Relaxed point defects in ZrSi (Cmcm)

Each is one defect in a periodic cell, named by the atoms that it adds and removes. Nearby atoms may have rearranged, and its site needn't be the most stable one. Unless it was free, the lattice is the bulk crystal's, which may come from another functional.

One Zr vacancy (Si24Zr23), relaxed in r2SCAN:
47
Lattice="0 -9.9454 0 5.6522 4.9727 -7.5213 5.6522 -4.9727 7.5213" pbc="T T T"
Si 5.652 -0.804 -6.581
Si 3.841 -4.175 -4.75
Si 7.463 -4.175 -4.75
Zr 5.652 -6.409 -4.699
Zr 3.762 -1.435 -4.694
Zr 7.542 -1.435 -4.694
Si 5.652 0.778 -4.715
Si 3.754 -5.731 -2.838
Si 7.551 -5.731 -2.838
Zr 5.652 -3.536 -2.819
Si 5.652 -0.791 -2.827
Zr 3.771 1.437 -2.826
Zr 7.534 1.437 -2.826
Si 5.652 -9.178 -0.951
Zr 5.652 -6.412 -0.955
Si 1.811 -9.148 -0.891
Si 9.493 -9.148 -0.891
Zr 1.89 -6.408 -0.947
Zr 9.414 -6.408 -0.947
Si 3.762 -4.208 -0.936
Si 7.543 -4.208 -0.936
Zr 3.769 -1.446 -0.927
Zr 7.536 -1.446 -0.927
Zr 3.792 -8.51 0.94
Zr 7.513 -8.51 0.94
Si 3.766 -5.77 0.94
Si 7.538 -5.77 0.94
Zr 1.885 -3.53 0.94
Zr 5.652 -3.534 0.94
Zr 9.419 -3.53 0.94
Si 1.862 -0.765 0.94
Si 5.652 -0.775 0.94
Si 9.443 -0.765 0.94
Zr 3.769 -11.392 2.808
Zr 7.536 -11.392 2.808
Si 5.652 -9.178 2.831
Zr 5.652 -6.412 2.836
Si 3.762 -4.208 2.817
Si 7.543 -4.208 2.817
Si 5.652 -10.737 4.707
Zr 3.771 -8.509 4.706
Zr 7.534 -8.509 4.706
Si 3.754 -5.731 4.719
Si 7.551 -5.731 4.719
Zr 5.652 -3.536 4.7
Si 5.652 -9.168 6.596
Zr 5.652 -6.409 6.58

One Si vacancy (Si23Zr24), relaxed in r2SCAN:
47
Lattice="0 -9.9454 0 5.6522 4.9727 -7.5213 5.6522 -4.9727 7.5213" pbc="T T T"
Zr 5.652 -3.549 -6.581
Si 5.652 0.68 -4.771
Zr 5.652 -6.426 -4.69
Si 3.775 -4.203 -4.695
Si 7.529 -4.203 -4.695
Zr 3.768 -1.443 -4.686
Zr 7.537 -1.443 -4.686
Si 3.76 -5.754 -2.814
Si 7.544 -5.754 -2.814
Zr 5.652 -3.522 -2.818
Si 5.652 -0.769 -2.833
Zr 3.775 1.446 -2.823
Zr 7.529 1.446 -2.823
Zr 1.884 -6.416 -0.955
Zr 9.42 -6.416 -0.955
Si 1.877 -9.176 -0.946
Si 5.652 -9.163 -0.937
Si 9.427 -9.176 -0.946
Zr 5.652 -6.405 -0.927
Si 3.769 -4.199 -0.944
Si 7.536 -4.199 -0.944
Zr 3.767 -1.443 -0.934
Zr 7.538 -1.443 -0.934
Zr 3.756 -8.501 0.94
Zr 7.549 -8.501 0.94
Si 3.721 -5.746 0.94
Si 7.583 -5.746 0.94
Zr 1.891 -3.516 0.94
Zr 5.652 -3.53 0.94
Zr 9.413 -3.516 0.94
Si 1.871 -0.773 0.94
Si 5.652 -0.776 0.94
Si 9.434 -0.773 0.94
Zr 3.767 -11.388 2.814
Zr 7.538 -11.388 2.814
Si 5.652 -9.163 2.817
Zr 5.652 -6.405 2.808
Si 3.769 -4.199 2.824
Si 7.536 -4.199 2.824
Si 5.652 -10.714 4.713
Zr 3.775 -8.499 4.704
Zr 7.529 -8.499 4.704
Si 3.76 -5.754 4.694
Si 7.544 -5.754 4.694
Zr 5.652 -3.522 4.699
Zr 5.652 -6.426 6.57
Si 5.652 -9.265 6.652
